Relaxed crystal structures

HfBe2C2 (P-3m1), relaxed in HSE06:
{"group": "P-3m1", "cell": {"a": 3.182, "c": 5.214}, "sites": [["Hf", "1a", 0, 0, 0], ["Be", "2d", "1/3", "2/3", 0.6213], ["C", "2d", "1/3", "2/3", 0.2657]]}

CaB2C2 (I4/mcm), relaxed in HSE06:
{"group": "I4/mcm", "cell": {"a": 5.336, "c": 7.418}, "sites": [["Ca", "4a", 0, 0, 0.25], ["B", "8h", 0.3611, 0.8611, 0], ["C", "8h", 0.1594, 0.6594, 0]]}

YB3C3 (Pm-3n), relaxed in HSE06:
{"group": "Pm-3n", "cell": {"a": 4.779}, "sites": [["Y", "2a", 0, 0, 0], ["B", "6c", 0.25, 0, 0.5], ["C", "6d", 0.25, 0.5, 0]]}

YB3C3 (P6322), relaxed in HSE06:
{"group": "P6_322", "cell": {"a": 4.701, "c": 8.316}, "sites": [["Y", "2c", "1/3", "2/3", 0.25], ["B", "6g", 0.3295, 0, 0], ["C", "6g", 0.6645, 0, 0]]}

MgB2C2 (Pnnm), relaxed in HSE06:
{"group": "Pnnm", "cell": {"a": 7.22, "b": 4.608, "c": 2.759}, "sites": [["Mg", "2a", 0, 0, 0], ["B", "4g", 0.2301, 0.3812, 0], ["C", "4g", 0.279, 0.7122, 0]]}

LaRhC2 (P41), relaxed in HSE06:
{"group": "P4_1", "cell": {"a": 3.967, "c": 15.244}, "sites": [["La", "4a", 0.349, 0.35, 0], ["Rh", "4a", 0.1591, 0.8501, 0.1566], ["C", "4a", 0.6572, 0.8445, 0.1134], ["C", "4a", 0.8526, 0.8328, 0.0419]]}
